Relaxed surfaces of GaAl4As5 (R3m)

Miller indices refer to the conventional cell with roughly a = 4.0 Å, c = 49.2 Å. A slab's termination, or an adsorbate's site, needn't be the most stable one. Unless it was free, the lattice is the bulk crystal's, which may come from another functional.

A (11-20) slab (24 Al, 30 As and 6 Ga atoms), relaxed in r2SCAN:
60
Lattice="6.9528 0 0 2.3176 16.3798 0 0 0 23.9755" pbc="T T F"
As 7.005 2.489 6.742
As 2.368 9.047 6.75
As 7 12.323 6.745
As 4.693 15.61 6.745
As 4.685 5.765 6.751
Ga 0.257 0.18 7.431
Al 4.9 3.457 7.443
Al 2.584 6.741 7.441
Al 7.218 10.019 7.44
Al 4.897 13.296 7.439
Al 1.066 3.206 8.87
Al 5.703 6.487 8.872
Al 3.386 9.767 8.872
Al 8.016 13.039 8.869
Ga 5.709 16.315 8.887
As 3.387 2.395 9.003
As 1.071 5.669 8.998
As 5.707 8.948 8.998
As 3.387 12.229 9.001
As 8.026 15.496 9.004
As 6.889 2.417 10.94
As 4.573 5.687 10.942
As 2.255 8.965 10.94
As 6.887 12.24 10.939
As 4.573 15.512 10.949
Al 4.559 3.219 11.023
Al 2.243 6.498 11.022
Al 6.877 9.773 11.023
Al 4.558 13.048 11.027
Ga 9.201 16.333 11.024
Al 8.035 13.048 12.949
As 3.413 2.417 13.036
Al 1.082 3.219 12.952
As 1.097 5.687 13.034
Al 5.719 6.498 12.954
As 5.732 8.965 13.035
Al 3.401 9.773 12.953
As 3.411 12.24 13.036
As 8.049 15.512 13.026
Ga 5.725 16.333 12.952
As 6.863 2.395 14.973
As 4.548 5.669 14.978
As 2.23 8.948 14.977
As 6.863 12.229 14.975
As 4.55 15.496 14.971
Al 4.543 3.206 15.106
Al 2.227 6.487 15.104
Al 6.863 9.767 15.104
Al 4.54 13.039 15.106
Ga 9.185 16.315 15.088
Ga 3.734 0.18 16.545
Al 1.423 3.457 16.533
Al 6.061 6.741 16.534
Al 3.742 10.019 16.535
Al 8.374 13.296 16.537
As 3.529 2.489 17.233
As 1.208 5.765 17.224
As 5.845 9.047 17.226
As 3.524 12.323 17.23
As 8.17 15.61 17.23

A (0 1 -1 20) slab (24 Al, 30 As and 6 Ga atoms), relaxed in r2SCAN with the first 20 atoms held:
60
Lattice="4.0142 0 0 0 28.38 0 0 0 23.9809" pbc="T T F"
As 0 1.405 10.988
Al 2.007 2.824 10.988
As 0 7.082 10.99
Al 2.007 8.5 10.988
As 0 12.757 10.988
Ga 2.007 14.179 10.992
As 0 18.435 10.99
Al 2.007 19.848 10.983
As 0 24.108 10.986
Al 2.007 25.527 10.986
As 2.007 4.244 12.996
Al 0 5.661 12.994
As 2.007 9.918 12.994
Ga 0 11.34 12.998
As 2.007 15.596 12.997
Al 0 17.009 12.989
As 2.007 21.269 12.992
Al 0 22.688 12.993
As 2.007 26.946 12.994
Al 0 28.365 12.995
As 0 1.262 6.777
As 0 6.942 6.778
As 0 12.617 6.783
As 0 18.272 6.765
As 0 23.966 6.771
Al 2.007 2.426 7.441
Al 2.007 8.105 7.443
Al 2.007 13.781 7.444
Ga 2.007 19.461 7.426
Al 2.007 25.128 7.438
Al 0 0.029 8.908
Al 0 5.709 8.909
Al 0 11.384 8.913
Ga 0 17.059 8.924
Al 0 22.731 8.901
As 2.007 4.281 8.991
As 2.007 9.96 8.996
As 2.007 15.634 8.991
As 2.007 21.305 8.994
As 2.007 26.983 8.99
As 0 1.439 14.995
As 0 7.122 14.983
As 0 12.79 14.998
As 0 18.466 14.988
As 0 24.142 14.991
Al 2.007 2.865 15.068
Ga 2.007 8.552 15.076
Al 2.007 14.211 15.067
Al 2.007 19.894 15.072
Al 2.007 25.569 15.072
Ga 0 5.275 16.541
Al 0 16.609 16.536
Al 0 22.287 16.541
Al 0 27.96 16.542
Al 0 10.941 16.557
As 2.007 4.098 17.208
As 2.007 9.769 17.223
As 2.007 15.445 17.199
As 2.007 21.122 17.206
As 2.007 26.797 17.207

A (11-23) slab (24 Al, 30 As and 6 Ga atoms), relaxed in r2SCAN with the first 22 atoms held:
60
Lattice="6.9528 0 0 -1.1588 16.5023 0 0 0 25.793" pbc="T T F"
As 1.159 15.201 10.854
Ga 5.794 16.019 10.954
As 0 1.953 11.253
Al 4.635 2.757 11.352
As 4.635 5.2 11.651
Al 2.318 6.013 11.751
As 2.318 8.454 12.05
Al 0 9.267 12.149
As 0 11.708 12.448
Al 4.635 12.518 12.548
As 4.635 14.957 12.846
Ga 2.318 15.774 12.947
As 3.476 1.709 13.245
Al 1.159 2.513 13.344
As 1.159 4.956 13.643
Al 5.794 5.769 13.743
As 5.794 8.21 14.042
Al 3.476 9.023 14.141
As 3.476 11.464 14.441
Al 1.159 12.274 14.54
As 1.159 14.713 14.839
Ga 5.794 15.53 14.939
As 0.223 2.499 7.102
As 4.798 5.777 7.467
Ga 0.751 0.192 7.795
Al 5.047 3.392 7.844
As 2.466 9.037 7.862
Al 2.679 6.656 8.238
As 0.176 12.286 8.237
Al 0.353 9.901 8.641
As 4.559 15.458 8.729
Ga 2.035 16.299 8.842
Al 4.999 13.076 8.992
As 3.484 2.209 9.256
Al 1.161 3.037 9.306
As 1.139 5.458 9.665
Al 5.76 6.246 9.688
As 5.769 8.687 10.055
Al 3.44 9.495 10.086
As 3.446 11.942 10.448
Al 1.105 12.764 10.488
As -0.046 1.478 15.241
Al 4.555 2.214 15.43
As 4.581 4.692 15.625
Al 2.269 5.528 15.812
As 2.276 7.98 16.027
Al -0.057 8.732 16.201
As -0.11 11.15 16.328
Al 4.604 12.144 16.578
Al 1.416 2.421 16.94
As 4.973 14.529 17.061
Ga 1.659 15.598 17.059
Al 6.033 5.664 17.302
As 3.515 1.362 17.507
Al 3.713 8.994 17.699
As 1.205 4.641 17.85
Al 1.277 12.221 17.954
As 5.817 7.882 18.242
As 0.116 14.363 18.541
As 3.436 11.245 18.587

A (11-26) slab (24 Al, 30 As and 6 Ga atoms), relaxed in r2SCAN with the first 23 atoms held:
60
Lattice="6.9528 0 0 2.3176 16.8645 0 0 0 26.8054" pbc="T T F"
As 3.476 11.457 11.259
Al 8.112 12.25 11.453
As 4.635 4.61 11.647
Al 2.318 5.406 11.842
As 8.112 14.636 12.038
Ga 5.794 15.436 12.234
As 2.318 7.795 12.428
Al 6.953 8.59 12.623
As 3.476 0.956 12.818
Al 1.159 1.743 13.011
As 6.953 10.979 13.208
Al 4.635 11.772 13.402
As 1.159 4.133 13.597
Al 5.794 4.929 13.792
As 4.635 14.158 13.987
Ga 2.318 14.958 14.183
As 5.794 7.317 14.377
Al 3.476 8.112 14.572
As 6.953 0.478 14.768
Al 4.635 1.265 14.96
As 3.476 10.501 15.157
Al 8.112 11.294 15.352
As 4.635 3.655 15.546
As 6.857 2.032 7.051
As 4.814 5.767 7.575
Al 4.991 3.371 7.786
As 2.45 8.878 8.37
Ga 5.763 0.292 8.463
Al 2.687 6.474 8.473
As 3.574 1.751 8.864
Al 1.202 2.552 9.06
As 7.125 12.073 9.188
Al 7.306 9.671 9.26
As 1.19 4.994 9.671
Al 5.813 5.859 9.823
As 4.742 15.254 9.949
Al 5 12.869 10.008
Ga 2.377 15.862 10.279
As 5.786 8.243 10.489
Al 3.458 9.069 10.605
As 6.976 1.454 10.929
Al 4.622 2.224 11.046
Al 2.297 4.413 15.796
As 8.116 13.716 15.946
Ga 5.767 14.679 16.127
As 2.291 6.826 16.319
Al 1.52 1.168 16.529
Al 6.901 7.535 16.57
As 3.64 0.106 16.924
As 6.872 9.936 17.02
Al 6.125 4.325 17.317
Al 4.588 10.794 17.349
As 1.294 3.256 17.729
As 4.905 13.178 17.95
Al 3.779 7.508 18.092
Ga 2.359 13.434 18.088
As 5.896 6.415 18.521
Al 8.336 10.592 18.789
As 3.548 9.626 19.282
As 7.491 12.772 19.577
